Relaxed structures from a DFT study of the Σ59 (7-13)[11-2] symmetric tilt grain boundary in rock-salt TiC

They can include metastable forms and reference structures, such as a clean host or a free molecule. Learned potentials proposed many of the starting structures, and made any amorphous part.

One form of the boundary (42 C and 42 Ti atoms), relaxed in r2SCAN:
84
Lattice="5.3002 0 0 0.8834 6.7852 0 0 0 24.2818" pbc="T T T"
C 4.861 2.47 0.167
Ti 3.976 0.52 0.472
C 3.976 5.347 0.762
Ti 3.092 3.393 1.026
C 2.207 1.438 1.29
Ti 2.208 6.265 1.579
C 1.322 4.316 1.884
Ti 0.431 2.374 2.124
C 4.859 0.393 2.439
Ti 4.851 5.218 2.698
C 3.984 3.288 3.012
Ti 3.084 1.322 3.217
C 3.087 6.158 3.618
Ti 2.2 4.226 3.839
C 1.302 2.245 4.084
Ti 0.384 0.267 4.298
C 5.733 5.145 4.829
Ti 4.902 3.184 4.942
C 3.997 1.202 5.259
Ti 3.991 6.065 5.486
Ti 2.213 2.115 5.84
C 3.075 4.104 5.802
C 1.554 0.171 7.096
Ti 4.978 1.128 7.096
C 0.545 2.933 7.096
C 3.163 3.622 7.096
Ti 1.366 4.934 7.096
Ti 2.213 2.115 8.352
C 3.075 4.104 8.391
Ti 3.991 6.065 8.706
C 3.997 1.202 8.934
Ti 4.902 3.184 9.251
C 5.733 5.145 9.363
Ti 0.384 0.267 9.895
C 1.302 2.245 10.109
Ti 2.2 4.226 10.353
C 3.087 6.158 10.574
Ti 3.084 1.322 10.976
C 3.984 3.288 11.181
Ti 4.851 5.218 11.494
C 4.859 0.393 11.753
Ti 0.431 2.374 12.068
C 1.322 4.316 12.308
Ti 2.208 6.265 12.613
C 2.207 1.438 12.903
Ti 3.092 3.393 13.167
C 3.976 5.347 13.431
Ti 3.976 0.52 13.72
C 4.861 2.47 14.025
Ti 5.753 4.411 14.265
C 1.325 6.393 14.58
Ti 1.332 1.567 14.839
C 2.2 3.497 15.152
Ti 3.1 5.463 15.358
C 3.097 0.628 15.759
Ti 3.984 2.559 15.98
C 4.881 4.54 16.224
Ti 5.8 6.519 16.439
C 0.451 1.641 16.97
Ti 1.282 3.601 17.083
C 2.186 5.583 17.4
Ti 2.192 0.72 17.627
C 3.109 2.681 17.943
Ti 3.971 4.67 17.981
Ti 4.818 1.851 19.237
C 3.02 3.163 19.237
C 5.639 3.853 19.237
Ti 1.205 5.657 19.237
C 4.63 6.614 19.237
C 3.109 2.681 20.532
Ti 3.971 4.67 20.493
Ti 2.192 0.72 20.847
C 2.186 5.583 21.074
Ti 1.282 3.601 21.392
C 0.451 1.641 21.504
Ti 5.8 6.519 22.035
C 4.881 4.54 22.25
Ti 3.984 2.559 22.494
C 3.097 0.628 22.715
Ti 3.1 5.463 23.116
C 2.2 3.497 23.322
Ti 1.332 1.567 23.635
C 1.325 6.393 23.894
Ti 5.753 4.411 24.209

One form of the boundary (42 C and 42 Ti atoms), relaxed in r2SCAN:
84
Lattice="5.3002 0 0 0.8834 6.7852 0 0 0 24.174" pbc="T T T"
C 3.42 1.815 0.172
Ti 3.418 6.645 0.428
C 2.529 4.688 0.711
Ti 1.641 2.751 0.997
C 0.769 0.787 1.304
Ti 0.749 5.601 1.541
C 5.178 3.659 1.843
Ti 4.278 1.7 2.138
C 4.291 6.54 2.447
Ti 3.443 4.582 2.635
C 2.552 2.589 3.031
Ti 1.607 0.69 3.14
C 1.642 5.538 3.483
Ti 0.764 3.487 3.819
C 5.187 1.568 4.227
Ti 5.261 6.451 4.373
C 4.32 4.45 4.672
Ti 3.429 2.531 4.947
Ti 2.546 5.353 5.233
C 1.641 3.418 5.689
C 2.666 0.39 5.968
Ti 0.827 1.464 6.376
Ti 5.373 4.534 6.486
C 0.982 6.302 6.454
C 2.21 3.783 6.91
C 2.9 0.901 7.274
Ti 2.807 5.721 7.693
Ti 3.69 2.792 8.139
C 4.534 4.744 8.357
Ti 5.468 6.7 8.594
C 5.432 1.862 8.752
Ti 0.977 3.802 9.226
C 1.873 5.791 9.456
Ti 1.848 0.97 9.753
C 2.762 2.878 9.953
Ti 3.664 4.871 10.337
C 3.652 0.035 10.53
Ti 4.528 1.959 10.852
C 5.427 3.931 11.117
Ti 0.999 5.893 11.426
C 1.008 1.058 11.658
Ti 1.886 3.023 11.982
C 2.763 4.97 12.259
Ti 2.765 0.14 12.516
C 3.654 2.097 12.798
Ti 4.543 4.034 13.084
C 5.415 5.998 13.391
Ti 5.434 1.185 13.629
C 1.006 3.126 13.93
Ti 1.906 5.086 14.225
C 1.893 0.245 14.534
Ti 2.741 2.203 14.722
C 3.631 4.196 15.118
Ti 4.576 6.096 15.227
C 4.541 1.247 15.57
Ti 5.42 3.298 15.906
C 0.997 5.218 16.314
Ti 0.923 0.334 16.46
C 1.864 2.335 16.759
Ti 2.755 4.254 17.034
Ti 3.637 1.433 17.32
C 4.542 3.368 17.776
C 3.517 6.396 18.055
C 5.202 0.483 18.541
Ti 5.356 5.322 18.463
Ti 0.81 2.251 18.573
C 3.974 3.003 18.997
C 3.284 5.885 19.361
Ti 3.377 1.064 19.78
Ti 2.494 3.994 20.226
C 1.65 2.042 20.444
Ti 0.716 0.085 20.681
C 0.751 4.923 20.839
Ti 5.206 2.983 21.313
C 4.31 0.994 21.543
Ti 4.336 5.815 21.84
C 3.421 3.907 22.04
Ti 2.519 1.915 22.424
C 2.532 6.75 22.617
Ti 1.656 4.826 22.939
C 0.757 2.854 23.204
Ti 5.184 0.893 23.513
C 5.176 5.727 23.745
Ti 4.297 3.763 24.069

One form of the boundary (84 C and 84 Ti atoms), relaxed in r2SCAN:
168
Lattice="6.1835 6.7852 0 -4.4168 6.7852 0 0 0 24.1676" pbc="T T T"
Ti -0.913 3.829 0.001
Ti -0.041 10.608 0.029
C -0.918 8.658 0.306
C 4.385 8.655 0.294
Ti -1.794 6.706 0.559
Ti 3.495 6.698 0.564
C -2.688 4.749 0.839
C 2.612 4.746 0.836
Ti 1.731 2.805 1.105
Ti 2.605 9.578 1.147
C -3.56 7.629 1.43
C 1.727 7.624 1.432
Ti 0.836 5.675 1.676
Ti 1.714 12.444 1.66
C -0.028 3.713 1.987
C 0.837 10.497 1.972
Ti -0.93 1.76 2.219
Ti -0.045 8.531 2.287
C 4.389 6.592 2.542
C -0.923 6.601 2.59
Ti -1.793 4.646 2.754
Ti 3.516 4.628 2.768
C 3.507 9.449 3.104
C -1.801 9.449 3.195
Ti -2.738 7.541 3.285
Ti 2.625 7.545 3.356
C -3.566 5.584 3.616
C 1.711 5.568 3.645
Ti 0.811 3.56 3.873
Ti 1.7 10.339 3.951
C 0.01 1.648 4.323
C 0.801 8.423 4.36
Ti -0.001 6.515 4.536
Ti 5.326 6.516 4.454
C -0.895 4.491 4.823
C -0.047 11.308 4.782
Ti 4.401 9.341 4.978
Ti -0.922 9.4 5.087
C 3.511 7.403 5.345
Ti -2.712 5.349 5.383
Ti 2.612 5.446 5.355
C 2.581 10.243 5.816
C -1.69 7.147 6.19
C 1.953 3.555 6.445
Ti 1.751 8.297 6.516
Ti 0.889 1.513 6.647
Ti 0.136 4.547 6.625
C 1.038 6.325 6.591
C 3.966 7.794 6.614
Ti 0.964 11.333 6.621
C 1.852 13.119 6.617
C 2.883 10.556 7.157
C -1.652 7.595 7.566
Ti 2.658 5.61 7.857
Ti -2.587 5.675 7.854
C 3.52 7.547 7.898
Ti -1.715 2.73 8.237
Ti -0.852 9.521 8.179
C -0.825 4.68 8.449
C 0 11.467 8.432
Ti 5.375 6.649 8.745
Ti 0.06 6.67 8.733
C 0.892 8.613 8.849
C 0.054 1.811 8.874
Ti 1.777 10.524 9.307
Ti 0.858 3.742 9.399
C -3.515 5.73 9.599
C 1.787 5.721 9.585
Ti -2.639 7.713 9.847
Ti 2.679 7.716 9.856
C -1.74 9.618 10.052
C 3.568 9.627 10.092
Ti -1.731 4.809 10.47
Ti 3.574 4.791 10.456
C -0.839 6.769 10.652
C 4.459 6.758 10.676
Ti -0.857 1.908 10.993
Ti 0.033 8.698 10.963
C 0.04 3.874 11.245
C 0.917 10.655 11.232
Ti 1.793 12.624 11.543
Ti 0.913 5.844 11.567
C -3.491 7.792 11.781
C 1.797 7.789 11.801
Ti 1.808 2.963 12.113
Ti 2.679 9.741 12.085
C -2.618 4.916 12.378
C 2.684 4.912 12.39
Ti -1.729 6.873 12.647
Ti 3.561 6.865 12.643
C -0.846 8.825 12.919
C 4.454 8.821 12.922
Ti -0.838 3.993 13.231
Ti 0.036 10.765 13.189
C 0.04 5.947 13.516
C 5.327 5.941 13.514
Ti 0.052 1.127 13.743
Ti 0.93 7.896 13.76
C 0.929 3.073 14.056
C 1.795 9.857 14.07
Ti 2.696 11.811 14.303
Ti 1.812 5.039 14.37
C -2.622 6.979 14.626
C 2.69 6.969 14.674
Ti 3.56 8.924 14.838
Ti -1.749 8.943 14.851
C -1.74 4.121 15.188
C 3.568 4.121 15.279
Ti -0.858 6.026 15.44
Ti 4.505 6.03 15.368
C 0.056 8.003 15.729
C 5.332 7.987 15.7
Ti 0.067 3.232 16.035
Ti 0.956 10.011 15.957
C 0.966 5.148 16.444
C 1.757 11.922 16.407
Ti -3.56 7.055 16.538
Ti 1.768 7.055 16.619
C 1.813 2.263 16.866
C 2.661 9.079 16.907
Ti -2.634 4.229 17.062
Ti 2.689 4.171 17.171
C -1.744 6.167 17.428
Ti -0.845 8.124 17.439
Ti 4.479 8.221 17.467
C -0.814 3.327 17.9
C 3.457 6.423 18.274
C -0.186 10.016 18.529
Ti 0.015 5.273 18.6
C -0.085 0.452 18.701
Ti 0.803 2.237 18.705
C -2.2 5.776 18.698
C 0.729 7.245 18.675
Ti 1.63 9.023 18.709
Ti 0.878 12.057 18.731
C -1.116 3.015 19.24
C 3.419 5.976 19.65
Ti 4.354 7.896 19.938
Ti -0.891 7.961 19.941
C -1.753 6.024 19.982
Ti 2.618 4.05 20.263
Ti 3.481 10.84 20.32
C 1.767 2.104 20.516
C 2.591 8.891 20.533
Ti -3.609 6.922 20.829
Ti 1.707 6.9 20.817
C 0.874 4.957 20.933
C 1.713 11.76 20.957
Ti -0.01 3.046 21.39
Ti 0.909 9.829 21.483
C -0.021 7.85 21.669
C 5.281 7.84 21.683
Ti -0.913 5.854 21.94
Ti 4.405 5.858 21.931
C 3.507 3.953 22.136
C -1.802 3.944 22.176
Ti -1.807 8.779 22.539
Ti 3.498 8.761 22.553
C 2.606 6.801 22.736
C -2.692 6.813 22.76
Ti 1.734 4.872 23.047
Ti 2.624 11.663 23.077
C 0.85 2.916 23.316
C 1.726 9.697 23.329
Ti -0.027 0.947 23.627
Ti 0.854 7.726 23.651
C -0.03 5.782 23.885
C 5.258 5.778 23.865

One form of the boundary (42 C and 42 Ti atoms), relaxed in r2SCAN:
84
Lattice="5.3002 0 0 0.8834 6.7852 0 0 0 24.7567" pbc="T T T"
Ti 4.786 6.208 0.158
C 3.908 4.255 0.445
Ti 3.01 2.289 0.714
C 2.138 0.342 0.993
Ti 2.144 5.171 1.259
C 1.268 3.207 1.564
Ti 0.393 1.264 1.794
C 5.681 6.08 2.149
Ti 4.774 4.147 2.367
C 3.917 2.192 2.673
Ti 3.011 0.192 2.997
C 2.984 5.05 3.303
Ti 2.143 3.168 3.52
C 1.287 1.151 3.898
Ti 1.245 5.951 4.007
Ti 4.814 2.073 4.445
C 5.708 4.001 4.373
C 3.862 0.073 4.897
Ti 4.408 4.75 5.728
Ti 2.315 1.186 5.756
C 3.323 2.907 5.788
C 4.559 0.213 6.08
Ti 4.969 2.241 7.108
C 5.81 4.128 7.204
Ti 1.395 6.068 7.555
C 1.428 1.268 7.719
Ti 2.273 3.273 8.002
C 3.141 5.207 8.196
Ti 3.095 0.349 8.665
C 4.043 2.306 8.867
Ti 4.915 4.294 9.159
C 5.79 6.218 9.395
Ti 0.504 1.393 9.755
C 1.405 3.349 9.985
Ti 2.268 5.281 10.308
C 2.278 0.466 10.539
Ti 3.146 2.441 10.846
C 4.033 4.38 11.108
Ti 4.924 6.337 11.414
C 4.927 1.504 11.687
Ti 0.506 3.453 11.962
C 1.39 5.417 12.24
Ti 1.397 0.577 12.536
C 2.276 2.53 12.823
Ti 3.174 4.496 13.092
C 4.045 6.443 13.371
Ti 4.04 1.615 13.637
C 4.915 3.579 13.942
Ti 5.791 5.521 14.172
C 0.502 0.705 14.527
Ti 1.41 2.639 14.745
C 2.267 4.593 15.052
Ti 3.173 6.593 15.375
C 3.199 1.735 15.681
Ti 4.041 3.617 15.898
C 4.896 5.634 16.277
Ti 4.939 0.834 16.386
C 0.475 2.784 16.752
Ti 1.37 4.712 16.823
C 2.321 6.712 17.275
Ti 1.775 2.035 18.107
Ti 3.869 5.599 18.134
C 2.86 3.878 18.166
C 1.625 6.573 18.458
Ti 1.214 4.544 19.486
C 0.373 2.657 19.582
Ti 4.789 0.717 19.933
C 4.755 5.517 20.098
Ti 3.91 3.512 20.381
C 3.042 1.578 20.574
Ti 3.089 6.436 21.044
C 2.14 4.479 21.246
Ti 1.268 2.491 21.538
C 0.393 0.567 21.773
Ti 5.68 5.392 22.133
C 4.779 3.436 22.364
Ti 3.915 1.504 22.686
C 3.906 6.32 22.918
Ti 3.037 4.345 23.224
C 2.151 2.405 23.486
Ti 1.26 0.448 23.792
C 1.257 5.281 24.066
Ti 5.678 3.333 24.34
C 4.794 1.368 24.619

The cleaved cell (42 C and 42 Ti atoms, net moment 0.8 μB), relaxed in r2SCAN:
84
Lattice="5.3002 0 0 0.8834 6.7852 0 0 0 37.2818" pbc="T T F"
Ti 2.418 2.303 7.076
C 3.229 4.037 7.278
C 3.944 1.213 7.719
Ti 4.052 5.948 7.68
Ti 4.828 3.192 8.256
C 5.679 5.162 8.39
Ti 0.343 0.303 8.769
C 1.331 2.253 8.803
Ti 2.176 4.245 9.229
C 3.045 6.166 9.443
Ti 3.039 1.331 9.828
C 3.961 3.281 10.085
Ti 4.831 5.235 10.421
C 4.833 0.421 10.62
Ti 0.407 2.376 10.966
C 1.305 4.319 11.185
Ti 2.182 6.283 11.497
C 2.183 1.449 11.757
Ti 3.056 3.4 12.052
C 3.949 5.362 12.32
Ti 3.948 0.533 12.607
C 4.844 2.476 12.892
Ti 5.728 4.424 13.156
C 1.299 6.403 13.461
Ti 1.303 1.573 13.728
C 2.176 3.507 14.03
Ti 3.068 5.474 14.242
C 3.071 0.64 14.629
Ti 3.959 2.573 14.856
C 4.858 4.551 15.099
Ti 5.769 6.531 15.336
C 0.425 1.657 15.846
Ti 1.263 3.608 15.96
C 2.164 5.591 16.278
Ti 2.182 0.725 16.502
C 3.09 2.688 16.815
Ti 3.956 4.688 16.859
Ti 4.811 1.852 18.048
C 4.63 6.618 17.985
C 3.012 3.164 18.112
C 5.631 3.854 18.104
Ti 1.198 5.659 18.114
C 3.119 2.675 19.404
Ti 3.975 4.652 19.372
Ti 2.193 0.719 19.728
C 2.197 5.581 19.95
Ti 1.288 3.595 20.269
C 0.466 1.629 20.387
Ti 5.815 6.511 20.931
C 4.894 4.531 21.125
Ti 3.995 2.547 21.372
C 3.11 0.622 21.587
Ti 3.114 5.457 21.995
C 2.211 3.493 22.198
Ti 1.346 1.563 22.521
C 1.338 6.386 22.772
Ti 5.764 4.405 23.086
C 4.876 2.462 23.334
Ti 3.987 0.517 23.649
C 3.989 5.344 23.91
Ti 3.112 3.379 24.164
C 2.22 1.43 24.449
Ti 2.22 6.274 24.746
C 1.348 4.305 25.05
Ti 0.455 2.343 25.286
C 4.87 0.397 25.596
Ti 4.856 5.235 25.849
C 3.97 3.281 26.158
Ti 3.091 1.329 26.422
C 3.102 6.143 26.758
Ti 2.199 4.186 26.905
C 1.347 2.248 27.306
Ti 0.424 0.283 27.521
C 5.76 5.102 27.905
Ti 4.91 3.158 27.99
C 3.956 1.176 28.417
Ti 3.927 6.082 28.619
Ti 2.171 2.116 29.234
C 3.199 4.084 29.364
C 1.284 0.205 29.627
Ti 1.359 4.989 29.707
C 5.54 3.116 30.122
C 4.099 3.232 30.083
Ti 4.88 1.173 30.205
